Relaxed structures from a DFT study of these cases:
- bis(2,4-dimethylpentadienyl)ruthenium adsorbed on a full inhibitor layer of bis(dimethylamino)dimethylsilane (bound by SiMe2(NMe2)2 + H* → SiC4H12N* + C2H7N; 2.1 per nm²) on amorphous SiO2 with 4.1 OH per nm²
- the reaction O-H* + Ru(dmpd)2 → O-Ru(dmpd)* + Hdmpd (Ru(dmpd)2 = bis(2,4-dimethylpentadienyl)ruthenium) at a full inhibitor layer of bis(dimethylamino)dimethylsilane (bound by SiMe2(NMe2)2 + H* → SiC4H12N* + C2H7N; 2.1 per nm²) on amorphous SiO2 with 4.1 OH per nm²
- the reaction O-[C4H12NSi]* + Ru(dmpd)2 → O-Ru(dmpd)* + [C4H12NSi]dmpd (Ru(dmpd)2 = bis(2,4-dimethylpentadienyl)ruthenium) at a full inhibitor layer of bis(dimethylamino)dimethylsilane (bound by SiMe2(NMe2)2 + H* → SiC4H12N* + C2H7N; 2.1 per nm²) on amorphous SiO2 with 4.1 OH per nm²
- bis(2,4-dimethylpentadienyl)ruthenium adsorbed on a full inhibitor layer of bis(dimethylamino)dimethylsilane (bound by SiMe2(NMe2)2 + H* → SiC4H12N* + C2H7N; 2.1 per nm²), less one molecule per cell, on amorphous SiO2 with 4.1 OH per nm²
- the reaction O-H* + Ru(dmpd)2 → O-Ru(dmpd)* + Hdmpd (Ru(dmpd)2 = bis(2,4-dimethylpentadienyl)ruthenium) at a full inhibitor layer of bis(dimethylamino)dimethylsilane (bound by SiMe2(NMe2)2 + H* → SiC4H12N* + C2H7N; 2.1 per nm²), less one molecule per cell, on amorphous SiO2 with 4.1 OH per nm²
- the reaction O-[C4H12NSi]* + Ru(dmpd)2 → O-Ru(dmpd)* + [C4H12NSi]dmpd (Ru(dmpd)2 = bis(2,4-dimethylpentadienyl)ruthenium) at a full inhibitor layer of bis(dimethylamino)dimethylsilane (bound by SiMe2(NMe2)2 + H* → SiC4H12N* + C2H7N; 2.1 per nm²), less one molecule per cell, on amorphous SiO2 with 4.1 OH per nm²

They can include metastable forms and reference structures, such as a clean host or a free molecule. Learned potentials proposed many of the starting structures, and made any amorphous part.

A slab (C26H67N3O60RuSi32), relaxed in r2SCAN+rVV10 with the first 34 atoms held:
189
Lattice="12.0481 0 0 -0.1842 12.0409 0 0 0 30" pbc="T T F"
H 6.495 8.504 6
H 1.397 2.37 6.221
H 5.891 4.253 6.189
H 11.44 11.547 6.236
O 0.269 11.591 6.618
O 0.771 2.226 6.933
O 8.161 3.645 7.092
H 10.633 4.226 7.212
Si 6.606 3.958 7.436
Si 6.571 8.685 7.449
Si 0.771 0.764 7.654
O 7.192 10.182 7.744
H 2.94 4.14 7.884
Si 9.444 3.98 8.027
O 5.941 2.668 8.148
O 7.549 7.546 8.092
O 5.076 8.57 8.086
O 2.237 0.405 8.21
O 6.488 5.182 8.481
O 9.145 0.083 8.704
O 11.695 0.874 8.784
O 9.067 5.368 8.81
O 3.884 10.753 8.875
O 9.703 2.679 8.951
Si 7.654 6.183 8.968
Si 7.948 10.878 9.001
Si 3.326 0.06 9.346
Si 10.2 1.178 9.301
Si 4.285 9.267 9.312
O 8.806 9.659 9.647
O 2.968 8.441 9.835
O 6.863 11.426 10.101
O 5.329 9.28 10.562
O 2.308 11.819 10.685
Si 3.007 4.294 9.336
O 3.004 5.891 9.471
O 4.472 1.163 9.66
Si 5.365 2.514 9.668
O 4.379 3.743 9.991
O 1.796 3.605 10.171
O 7.307 6.463 10.516
Si 2.848 7.025 10.579
O 6.536 2.621 10.802
O 10.352 1.096 10.903
Si 9.194 9.47 11.211
O 1.415 6.804 11.303
O 10.681 10.01 11.436
O 11.73 3.254 11.593
O 4.141 7.036 11.574
Si 1.296 3.317 11.689
O 9.017 7.962 11.735
Si 7.1 11.484 11.706
O 9.047 3.153 11.82
Si 4.984 8.396 11.915
O 7.982 0.844 12.017
Si 10.458 2.331 11.96
Si 7.61 2.412 12.004
Si 7.684 7.064 11.96
Si 2.006 0.3 12.131
O 8.153 10.333 12.107
O 1.985 1.934 12.228
O 0.31 11.846 12.32
O 6.414 7.939 12.523
O 1.675 4.585 12.663
Si 11.447 10.593 12.73
O 5.858 11.352 12.737
Si 1.144 6.13 12.76
O 4 9.253 12.865
O 8.018 5.91 13.016
O 0.339 9.366 13.203
H 5.018 5.709 13.303
O 11.666 6.181 13.315
O 2.736 11.614 13.258
O 10.751 1.758 13.437
O 7.059 2.692 13.504
O 1.914 7.161 13.773
O 10.364 11.163 13.808
H 5.187 4.06 13.89
Si 3.356 10.277 13.947
C 4.833 5.057 14.156
H 3.749 5.015 14.288
Si 1.131 8.504 14.322
H 7.857 10.15 14.269
Si 5.934 11.284 14.392
Si 10.288 0.607 14.468
Si 8.507 5.739 14.557
O 8.726 0.898 14.764
O 9.2 4.295 14.753
Si 7.388 1.808 14.855
Si 11.254 6.565 14.869
O 9.663 6.846 14.888
O 2.279 9.49 14.874
O 7.11 10.284 14.863
O 4.533 10.715 14.942
O 6.19 0.734 15.003
O -0.011 7.944 15.321
H 8.798 3.772 15.471
O 7.252 5.973 15.537
H 5.27 8.107 15.602
Si 5.632 5.709 15.687
O 11.109 0.666 15.847
O 11.758 5.407 15.843
H 4.098 3.241 15.892
O 7.491 2.76 16.148
H 10.187 9.55 16.114
H 3.809 7.316 16.185
H 1.667 0.77 16.275
C 4.898 7.31 16.253
H 6.731 3.42 16.389
H 1.514 3.237 16.455
H 2.62 11.496 16.618
H 8.873 10.564 16.734
H 11.995 2.608 16.902
C 4.399 3.51 16.904
N 5.562 4.4 16.878
C 9.891 10.213 16.928
C 1.735 12.025 16.987
N 0.629 11.094 17.126
Si 11.046 11.65 17.128
C 0.744 3.275 17.23
H 2.401 5.99 17.292
H 5.176 7.582 17.275
H 6.199 9.767 17.3
H 4.655 2.587 17.432
H 3.546 3.966 17.418
Si 0.159 5.02 17.388
H 8.953 4.887 17.626
H 1.885 9.477 17.571
H 4.852 10.929 17.598
H 9.95 3.427 17.719
H 1.267 7.208 17.846
H 9.84 9.619 17.845
H 2.198 0.46 17.943
C 1.529 6.153 17.931
H 7.284 8.476 18.039
H 0.175 9.225 17.962
C 0.981 9.961 17.961
C 5.752 10.465 17.99
H 6.903 1.288 18.12
H 1.172 2.883 18.155
C 9.698 4.354 18.236
C 5.963 4.762 18.239
H 6.782 5.482 18.213
N 10.881 5.161 18.47
H 9.887 7.048 18.503
H 9.727 0.943 18.569
C 10.75 0.564 18.658
H 5.324 0.885 18.784
H 6.303 3.873 18.782
H 5.127 5.204 18.795
C 6.557 11.319 18.809
C 6.396 0.738 18.92
H 11.407 1.411 18.858
H 1.833 5.957 18.962
H 1.191 10.249 19.006
C 10.552 6.418 19.116
C 7.295 8.422 19.119
H 9.217 4.086 19.186
H 11.456 6.987 19.34
H 4.264 7.284 19.387
H 7.446 7.415 19.501
H 10.596 11.943 19.529
C 7.592 10.829 19.647
H 6.696 1.173 19.877
C 7.889 9.455 19.899
C 4.178 8.15 20.036
H 3.195 8.596 20.006
Ru 5.728 9.668 20.006
H 10.034 6.23 20.065
H 8.053 11.554 20.314
H 3.991 11.921 20.446
H 3.102 10.345 20.523
H 5.914 6.226 20.708
H 9.84 9.061 20.685
C 4.031 10.865 20.701
C 8.807 9.13 21.045
C 4.924 8.054 21.258
H 8.555 8.161 21.478
C 5.612 6.761 21.608
H 8.775 9.886 21.831
C 4.862 10.529 21.806
H 5.837 0.466 22.064
H 4.915 6.114 22.149
C 5.171 9.167 22.103
H 6.49 6.911 22.238
C 5.5 11.6 22.65
H 5.847 8.994 22.937
H 6.46 11.284 23.062
H 4.841 11.86 23.484

A slab (C26H67N3O60RuSi32), relaxed in r2SCAN+rVV10 with the first 34 atoms held:
189
Lattice="12.0481 0 0 -0.1842 12.0409 0 0 0 30" pbc="T T F"
H 6.495 8.504 6
H 1.397 2.37 6.221
H 5.891 4.253 6.189
H 11.44 11.547 6.236
O 0.269 11.591 6.618
O 0.771 2.226 6.933
O 8.161 3.645 7.092
H 10.633 4.226 7.212
Si 6.606 3.958 7.436
Si 6.571 8.685 7.449
Si 0.771 0.764 7.654
O 7.192 10.182 7.744
H 2.94 4.14 7.884
Si 9.444 3.98 8.027
O 5.941 2.668 8.148
O 7.549 7.546 8.092
O 5.076 8.57 8.086
O 2.237 0.405 8.21
O 6.488 5.182 8.481
O 9.145 0.083 8.704
O 11.695 0.874 8.784
O 9.067 5.368 8.81
O 3.884 10.753 8.875
O 9.703 2.679 8.951
Si 7.654 6.183 8.968
Si 7.948 10.878 9.001
Si 3.326 0.06 9.346
Si 10.2 1.178 9.301
Si 4.285 9.267 9.312
O 8.806 9.659 9.647
O 2.968 8.441 9.835
O 6.863 11.426 10.101
O 5.329 9.28 10.562
O 2.308 11.819 10.685
Si 3.006 4.294 9.336
O 3.005 5.891 9.47
O 4.473 1.163 9.661
Si 5.365 2.515 9.667
O 4.378 3.743 9.991
O 1.796 3.606 10.171
O 7.308 6.463 10.516
Si 2.849 7.024 10.579
O 6.535 2.623 10.8
O 10.352 1.097 10.903
Si 9.194 9.471 11.211
O 1.416 6.803 11.303
O 10.68 10.011 11.441
O 11.731 3.255 11.594
O 4.142 7.035 11.573
Si 1.296 3.317 11.69
O 9.016 7.963 11.736
Si 7.099 11.486 11.705
O 9.047 3.154 11.819
Si 4.984 8.396 11.915
O 7.979 0.847 12.016
Si 10.458 2.333 11.96
Si 7.608 2.415 12.002
Si 7.683 7.065 11.961
Si 2.006 0.299 12.131
O 8.153 10.335 12.108
O 1.984 1.933 12.227
O 0.311 11.845 12.322
O 6.415 7.941 12.523
O 1.679 4.584 12.664
Si 11.447 10.593 12.735
O 5.855 11.353 12.734
Si 1.148 6.129 12.761
O 4.001 9.252 12.866
O 8.017 5.912 13.019
O 0.339 9.367 13.207
H 5.013 5.729 13.346
O 11.671 6.179 13.317
O 2.737 11.612 13.258
O 10.752 1.758 13.436
O 7.053 2.696 13.501
O 1.916 7.161 13.773
O 10.367 11.163 13.816
H 5.164 4.079 13.932
Si 3.358 10.276 13.947
C 4.824 5.081 14.201
H 3.741 5.053 14.34
Si 1.134 8.504 14.324
H 7.857 10.152 14.262
Si 5.933 11.285 14.389
Si 10.285 0.61 14.468
Si 8.513 5.738 14.556
O 9.206 4.292 14.743
O 8.722 0.899 14.756
Si 7.384 1.81 14.85
Si 11.259 6.563 14.871
O 9.668 6.844 14.889
O 2.283 9.488 14.876
O 7.11 10.285 14.857
O 4.535 10.713 14.943
O 6.187 0.735 14.999
O -0.007 7.942 15.325
H 8.808 3.767 15.462
O 7.266 5.97 15.546
H 5.287 8.121 15.644
Si 5.648 5.721 15.724
O 11.763 5.405 15.844
O 11.1 0.678 15.851
H 4.079 3.285 15.95
O 7.494 2.758 16.144
H 10.17 9.549 16.181
H 1.687 0.749 16.256
H 3.852 7.338 16.298
C 4.943 7.326 16.314
H 1.575 3.276 16.416
H 6.738 3.417 16.398
H 2.622 11.467 16.626
H 8.861 10.604 16.738
H 0.026 2.591 16.846
N 5.585 4.409 16.911
C 4.408 3.539 16.957
C 9.869 10.244 16.967
C 1.738 12.007 16.978
N 0.621 11.087 17.109
Si 11.046 11.668 17.136
C 0.803 3.274 17.19
H 2.369 6.045 17.323
H 5.271 7.599 17.32
H 6.295 9.894 17.339
Si 0.163 4.996 17.383
H 4.657 2.605 17.47
H 3.575 4.007 17.494
H 10.006 3.336 17.621
H 8.953 4.758 17.603
H 1.854 9.455 17.559
H 5.061 11.189 17.58
H 2.193 0.448 17.933
H 1.187 7.209 17.893
H 9.79 9.687 17.904
C 0.959 9.953 17.949
C 1.489 6.163 17.961
H 0.142 9.229 17.956
C 5.884 10.627 18.015
H 1.24 2.874 18.107
H 7.239 8.509 18.109
H 7.251 1.337 18.207
C 9.72 4.225 18.185
H 6.857 5.457 18.223
C 6.016 4.764 18.265
N 10.871 5.068 18.454
H 9.8 6.91 18.524
H 9.776 0.971 18.62
C 10.803 0.598 18.67
H 11.463 1.45 18.834
H 6.337 3.868 18.807
H 5.201 5.235 18.829
H 5.649 1.083 18.878
C 6.725 11.387 18.892
C 6.702 0.832 19.009
H 1.796 5.962 18.991
H 1.174 10.244 18.992
H 9.252 3.892 19.12
C 10.488 6.295 19.127
C 7.174 8.432 19.187
H 4.03 7.573 19.276
H 11.366 6.896 19.367
H 7.21 7.407 19.549
H 10.689 11.988 19.547
C 7.657 10.789 19.781
C 3.99 8.44 19.93
H 3.054 8.973 19.851
H 7.045 1.233 19.965
C 7.807 9.391 20.027
Ru 5.674 9.806 20.01
H 9.975 6.064 20.07
H 4.311 0.166 20.401
H 3.096 10.718 20.402
H 8.142 11.46 20.486
C 4.058 11.148 20.636
H 5.568 6.396 20.663
H 9.632 8.734 20.94
C 4.648 8.26 21.192
C 8.599 8.957 21.231
C 5.183 6.899 21.55
H 8.182 8.039 21.65
C 4.797 10.724 21.775
H 4.374 6.277 21.944
H 8.622 9.719 22.01
H 5.961 0.562 22.088
C 4.957 9.335 22.067
H 5.977 6.942 22.297
C 5.489 11.722 22.662
H 5.567 9.088 22.933
H 6.38 11.307 23.135
H 4.994 0.017 23.451

A slab (C26H67N3O60RuSi32), relaxed in r2SCAN+rVV10 with the first 34 atoms held:
189
Lattice="12.0481 0 0 -0.1842 12.0409 0 0 0 30" pbc="T T F"
H 6.495 8.504 6
H 1.397 2.37 6.221
H 5.891 4.253 6.189
H 11.44 11.547 6.236
O 0.269 11.591 6.618
O 0.771 2.226 6.933
O 8.161 3.645 7.092
H 10.633 4.226 7.212
Si 6.606 3.958 7.436
Si 6.571 8.685 7.449
Si 0.771 0.764 7.654
O 7.192 10.182 7.744
H 2.94 4.14 7.884
Si 9.444 3.98 8.027
O 5.941 2.668 8.148
O 7.549 7.546 8.092
O 5.076 8.57 8.086
O 2.237 0.405 8.21
O 6.488 5.182 8.481
O 9.145 0.083 8.704
O 11.695 0.874 8.784
O 9.067 5.368 8.81
O 3.884 10.753 8.875
O 9.703 2.679 8.951
Si 7.654 6.183 8.968
Si 7.948 10.878 9.001
Si 3.326 0.06 9.346
Si 10.2 1.178 9.301
Si 4.285 9.267 9.312
O 8.806 9.659 9.647
O 2.968 8.441 9.835
O 6.863 11.426 10.101
O 5.329 9.28 10.562
O 2.308 11.819 10.685
Si 3.007 4.294 9.336
O 3.003 5.89 9.471
O 4.472 1.163 9.661
Si 5.365 2.514 9.668
O 4.379 3.743 9.991
O 1.797 3.604 10.171
O 7.307 6.463 10.516
Si 2.848 7.024 10.579
O 6.536 2.622 10.8
O 10.352 1.096 10.903
Si 9.194 9.471 11.211
O 1.415 6.804 11.304
O 10.681 10.01 11.439
O 11.731 3.254 11.594
O 4.141 7.035 11.574
Si 1.296 3.317 11.69
O 9.016 7.962 11.735
Si 7.099 11.485 11.706
O 9.048 3.153 11.82
Si 4.983 8.396 11.915
O 7.98 0.846 12.018
Si 10.459 2.332 11.96
Si 7.609 2.414 12.003
Si 7.682 7.065 11.96
Si 2.006 0.299 12.131
O 8.153 10.334 12.107
O 1.985 1.933 12.229
O 0.31 11.845 12.322
O 6.414 7.94 12.523
O 1.677 4.585 12.663
Si 11.446 10.593 12.733
O 5.856 11.353 12.735
Si 1.146 6.129 12.76
O 4 9.252 12.866
O 8.015 5.911 13.017
O 0.337 9.367 13.207
H 4.984 5.725 13.337
O 11.669 6.179 13.316
O 2.736 11.613 13.258
O 10.751 1.759 13.437
O 7.056 2.697 13.501
O 1.915 7.161 13.774
O 10.363 11.164 13.811
H 5.182 4.075 13.912
Si 3.357 10.276 13.947
C 4.821 5.066 14.189
H 3.739 5.011 14.339
Si 1.132 8.504 14.324
H 7.856 10.153 14.261
Si 5.933 11.287 14.391
Si 10.285 0.609 14.469
Si 8.508 5.742 14.557
O 9.2 4.297 14.75
O 8.723 0.903 14.762
Si 7.384 1.813 14.853
Si 11.255 6.564 14.869
O 9.664 6.848 14.886
O 2.281 9.489 14.875
O 7.113 10.29 14.86
O 4.534 10.716 14.942
O 6.187 0.737 15.001
O -0.008 7.941 15.325
H 8.803 3.774 15.471
O 7.256 5.978 15.541
H 5.279 8.12 15.622
Si 5.638 5.72 15.709
O 11.754 5.404 15.843
O 11.102 0.668 15.85
H 4.101 3.251 15.95
O 7.49 2.762 16.147
H 10.181 9.545 16.134
H 3.826 7.335 16.232
H 1.673 0.756 16.266
C 4.916 7.324 16.281
H 1.544 3.251 16.436
H 6.737 3.423 16.398
H 2.62 11.483 16.631
H 8.866 10.573 16.729
H -0.018 2.6 16.872
N 5.578 4.418 16.907
C 9.88 10.219 16.938
C 4.41 3.535 16.955
C 1.732 12.016 16.986
N 0.623 11.086 17.119
Si 11.043 11.652 17.13
C 0.771 3.273 17.209
H 2.387 6.013 17.283
H 5.212 7.597 17.298
H 6.324 9.715 17.337
Si 0.164 5.008 17.383
H 4.665 2.619 17.497
H 3.563 4.005 17.467
H 8.957 4.829 17.632
H 1.872 9.469 17.577
H 5 10.922 17.552
H 9.98 3.385 17.691
H 2.185 0.457 17.941
C 1.519 6.156 17.931
H 1.24 7.207 17.858
H 9.816 9.637 17.862
H 0.16 9.222 17.962
C 0.968 9.957 17.961
C 5.868 10.441 17.993
H 7.104 1.241 18.107
H 1.2 2.876 18.131
C 9.715 4.298 18.228
H 6.823 5.501 18.218
H 7.329 8.404 18.151
C 6 4.787 18.259
N 10.886 5.12 18.469
H 9.854 6.985 18.541
H 9.74 0.936 18.599
C 10.768 0.568 18.665
H 5.487 0.895 18.697
H 11.421 1.422 18.847
H 6.341 3.9 18.804
H 5.173 5.24 18.822
C 6.666 11.289 18.825
C 6.546 0.719 18.891
H 1.834 5.955 18.958
H 1.174 10.248 19.005
C 10.542 6.362 19.136
H 9.245 4.004 19.175
C 7.298 8.376 19.233
H 11.437 6.948 19.35
H 4.2 7.358 19.386
H 10.641 11.951 19.538
H 7.403 7.375 19.644
C 7.651 10.786 19.715
H 6.81 1.164 19.854
H 3.165 8.726 19.94
C 4.127 8.24 20.017
C 7.892 9.41 20.011
Ru 5.738 9.696 20.025
H 10.044 6.153 20.092
H 3.123 10.486 20.432
H 8.108 11.512 20.384
H 4.077 12.024 20.365
C 4.066 10.972 20.636
H 5.726 6.247 20.785
H 9.796 8.969 20.886
C 8.753 9.083 21.201
C 4.82 8.136 21.268
H 8.447 8.135 21.646
C 5.44 6.823 21.665
C 4.842 10.621 21.775
H 5.901 0.522 22.027
H 8.714 9.86 21.967
C 5.082 9.252 22.104
H 4.705 6.226 22.215
H 6.317 6.949 22.302
C 5.492 11.68 22.625
H 5.718 9.065 22.966
H 6.415 11.328 23.089
H 4.809 11.994 23.421

A slab (C12H45N3O60Si32), relaxed in r2SCAN+rVV10 with the first 34 atoms held:
152
Lattice="12.0481 0 0 -0.1842 12.0409 0 0 0 27.5" pbc="T T F"
H 6.495 8.504 6
H 1.397 2.37 6.221
H 5.891 4.253 6.189
H 11.44 11.547 6.235
O 0.269 11.591 6.618
O 0.771 2.226 6.933
O 8.161 3.645 7.092
H 10.633 4.226 7.212
Si 6.606 3.958 7.436
Si 6.571 8.685 7.449
Si 0.771 0.764 7.654
O 7.192 10.182 7.743
H 2.94 4.14 7.884
Si 9.444 3.98 8.027
O 5.941 2.668 8.148
O 7.549 7.546 8.092
O 5.076 8.57 8.086
O 2.237 0.405 8.21
O 6.488 5.182 8.481
O 9.145 0.083 8.704
O 11.695 0.874 8.784
O 9.067 5.368 8.81
O 3.884 10.753 8.875
O 9.703 2.679 8.951
Si 7.654 6.183 8.968
Si 7.948 10.878 9
Si 3.326 0.06 9.347
Si 10.2 1.178 9.301
Si 4.285 9.267 9.312
O 8.806 9.659 9.647
O 2.968 8.441 9.835
O 6.863 11.426 10.101
O 5.329 9.28 10.562
O 2.308 11.819 10.685
Si 3.006 4.294 9.335
O 3.011 5.89 9.467
O 4.473 1.162 9.661
Si 5.364 2.514 9.667
O 4.376 3.741 9.991
O 1.794 3.606 10.169
O 7.307 6.464 10.516
Si 2.853 7.023 10.575
O 6.535 2.627 10.797
O 10.348 1.096 10.904
Si 9.191 9.473 11.213
O 1.418 6.802 11.293
O 10.678 10.013 11.442
O 11.731 3.252 11.593
O 4.142 7.033 11.575
Si 1.296 3.316 11.688
O 9.014 7.964 11.738
Si 7.097 11.487 11.706
O 9.045 3.156 11.818
Si 4.984 8.395 11.915
O 7.97 0.852 12.018
Si 10.456 2.333 11.959
Si 7.605 2.421 12.002
Si 7.681 7.064 11.961
Si 2.006 0.299 12.131
O 8.154 10.34 12.109
O 1.986 1.933 12.228
O 0.309 11.849 12.324
O 6.414 7.94 12.525
O 1.676 4.585 12.661
Si 1.146 6.13 12.749
Si 11.444 10.597 12.736
O 5.854 11.349 12.735
O 4.002 9.251 12.869
O 8.01 5.908 13.017
O 0.336 9.372 13.208
O 11.663 6.19 13.288
O 2.736 11.609 13.256
O 10.747 1.761 13.436
O 7.048 2.713 13.498
H 4.88 5.767 13.472
O 1.912 7.16 13.766
O 10.362 11.167 13.817
Si 3.357 10.274 13.948
H 5.129 4.11 14.008
C 4.769 5.092 14.321
Si 1.13 8.502 14.319
H 7.868 10.189 14.324
Si 5.923 11.298 14.39
Si 10.271 0.614 14.466
H 3.698 5.018 14.525
Si 8.513 5.729 14.552
O 8.705 0.901 14.742
O 9.208 4.284 14.734
Si 7.373 1.822 14.848
Si 11.259 6.557 14.847
O 9.669 6.836 14.881
O 2.281 9.483 14.874
O 7.097 10.309 14.889
O 4.529 10.719 14.947
O 6.169 0.754 14.987
O -0.013 7.935 15.316
H 8.821 3.761 15.46
O 7.276 5.962 15.551
O 11.776 5.384 15.796
Si 5.666 5.735 15.801
H 5.451 8.162 15.79
O 11.07 0.683 15.857
O 7.501 2.758 16.147
H 4.148 3.25 16.138
H 1.644 0.719 16.157
H 10.143 9.545 16.192
H 3.926 7.439 16.302
H 1.638 3.257 16.403
H 6.774 3.426 16.432
C 5.011 7.364 16.396
H 2.592 11.465 16.578
H 8.838 10.6 16.75
H 0.074 2.586 16.806
C 1.706 12.012 16.911
N 5.646 4.448 17.014
C 9.847 10.244 16.976
C 4.494 3.553 17.126
N 0.597 11.091 17.09
Si 11.024 11.67 17.136
C 0.848 3.268 17.158
H 2.421 6.026 17.172
Si 0.218 4.995 17.327
H 5.278 7.57 17.435
H 1.833 9.461 17.53
H 9.034 4.732 17.605
H 4.785 2.648 17.668
H 10.091 3.317 17.697
H 3.66 4.016 17.665
H 2.163 0.499 17.839
C 1.567 6.166 17.839
H 1.269 7.212 17.76
H 9.781 9.687 17.915
C 0.956 9.974 17.942
H 0.138 9.254 17.99
H 1.264 2.876 18.089
C 9.804 4.235 18.212
H 6.967 5.534 18.246
C 6.146 4.822 18.339
N 10.954 5.094 18.431
H 9.872 6.927 18.417
H 9.753 0.947 18.643
C 10.785 0.589 18.677
H 11.434 1.452 18.832
H 6.523 3.937 18.862
H 1.906 5.979 18.861
H 5.358 5.275 18.954
C 10.572 6.351 19.044
H 1.209 10.281 18.971
H 9.343 3.952 19.166
H 11.447 6.972 19.235
H 10.694 11.982 19.553
H 10.076 6.169 20.005

A slab (C12H45N3O60Si32), relaxed in r2SCAN+rVV10 with the first 34 atoms held:
152
Lattice="12.0481 0 0 -0.1842 12.0409 0 0 0 27.5" pbc="T T F"
H 6.495 8.504 6
H 1.397 2.37 6.221
H 5.891 4.253 6.189
H 11.44 11.547 6.235
O 0.269 11.591 6.618
O 0.771 2.226 6.933
O 8.161 3.645 7.092
H 10.633 4.226 7.212
Si 6.606 3.958 7.436
Si 6.571 8.685 7.449
Si 0.771 0.764 7.654
O 7.192 10.182 7.743
H 2.94 4.14 7.884
Si 9.444 3.98 8.027
O 5.941 2.668 8.148
O 7.549 7.546 8.092
O 5.076 8.57 8.086
O 2.237 0.405 8.21
O 6.488 5.182 8.481
O 9.145 0.083 8.704
O 11.695 0.874 8.784
O 9.067 5.368 8.81
O 3.884 10.753 8.875
O 9.703 2.679 8.951
Si 7.654 6.183 8.968
Si 7.948 10.878 9
Si 3.326 0.06 9.347
Si 10.2 1.178 9.301
Si 4.285 9.267 9.312
O 8.806 9.659 9.647
O 2.968 8.441 9.835
O 6.863 11.426 10.101
O 5.329 9.28 10.562
O 2.308 11.819 10.685
Si 3.011 4.302 9.334
O 3.013 5.897 9.478
O 4.47 1.164 9.659
Si 5.362 2.515 9.666
O 4.379 3.746 9.987
O 1.799 3.617 10.168
O 7.308 6.46 10.518
Si 2.854 7.029 10.587
O 6.526 2.624 10.801
O 10.35 1.095 10.901
Si 9.186 9.467 11.215
O 1.417 6.811 11.308
O 10.677 9.995 11.456
O 11.722 3.282 11.555
O 4.133 7.041 11.6
Si 1.287 3.326 11.68
Si 7.1 11.496 11.706
O 9.04 3.169 11.763
O 9.004 7.958 11.751
Si 10.451 2.358 11.924
Si 4.976 8.408 11.922
O 7.965 0.864 12.031
Si 7.605 2.435 11.999
Si 7.661 7.068 11.964
Si 2 0.302 12.129
O 8.162 10.352 12.106
O 1.962 1.937 12.219
O 0.307 11.838 12.314
O 6.415 7.969 12.512
O 1.661 4.587 12.67
Si 11.438 10.598 12.743
O 5.857 11.351 12.731
Si 1.146 6.136 12.761
O 3.989 9.277 12.859
O 7.938 5.907 13.038
O 0.32 9.371 13.238
O 11.662 6.193 13.315
O 2.727 11.625 13.265
O 10.76 1.799 13.4
O 7.096 2.767 13.503
O 1.903 7.163 13.788
O 10.366 11.193 13.822
Si 3.364 10.295 13.954
Si 1.134 8.511 14.339
Si 10.31 0.658 14.447
H 7.921 10.271 14.354
Si 5.946 11.321 14.387
O 9.347 4.22 14.489
Si 8.55 5.638 14.507
H 4.73 6.827 14.578
O 8.754 0.938 14.763
Si 7.419 1.871 14.85
Si 11.225 6.59 14.851
O 9.624 6.823 14.874
O 2.288 9.495 14.883
O 7.116 10.318 14.882
O 4.546 10.747 14.941
O 6.232 0.775 14.966
H 10.106 4.145 15.083
H 5.813 8.133 15.101
O -0.018 7.932 15.337
C 5.169 7.322 15.448
O 7.391 5.562 15.618
O 11.196 0.781 15.78
O 11.59 5.37 15.839
H 2.118 3.702 15.873
H 4.354 7.776 16.019
H 1.837 0.702 16.135
H 7.502 3.72 16.08
H 4.787 4.116 16.097
O 7.406 2.763 16.184
H 0.731 2.693 16.305
H 10.119 9.747 16.428
Si 6.105 6.133 16.516
C 1.416 3.459 16.676
H 2.683 11.406 16.66
H 2.312 6.581 16.759
H 8.145 7.994 16.785
H 8.876 10.927 16.865
C 1.824 12.022 16.935
C 5.055 4.681 16.993
C 9.86 10.537 17.138
N 0.654 11.179 17.122
Si 11.132 11.89 17.149
Si 0.463 4.967 17.159
H 1.997 3.029 17.494
H 4.125 5.012 17.46
H 9.688 5.483 17.488
C 1.617 6.367 17.576
H 1.775 9.488 17.629
H 5.561 3.991 17.669
H 2.284 0.537 17.846
H 1.065 7.28 17.799
C 7.64 8.017 17.752
H 7.088 8.966 17.816
N 6.781 6.858 17.916
C 0.934 10.072 18.017
H 0.07 9.41 18.09
H 9.76 10.083 18.127
N 11.384 4.648 18.416
H 10.041 1.454 18.529
H 11.755 1.847 18.517
C 10.041 5.19 18.476
H 2.212 6.115 18.459
H 8.415 8.027 18.528
C 11.045 1.02 18.565
H 9.342 4.442 18.868
H 1.205 10.4 19.035
H 9.979 6.074 19.129
C 6.137 6.822 19.212
H 5.525 5.926 19.316
H 5.494 7.698 19.387
H 11.166 0.52 19.529
H 0.85 3.859 19.645
C 11.9 4.299 19.725
H 6.89 6.807 20.01
H 11.255 3.556 20.21
H -0.08 5.171 20.392
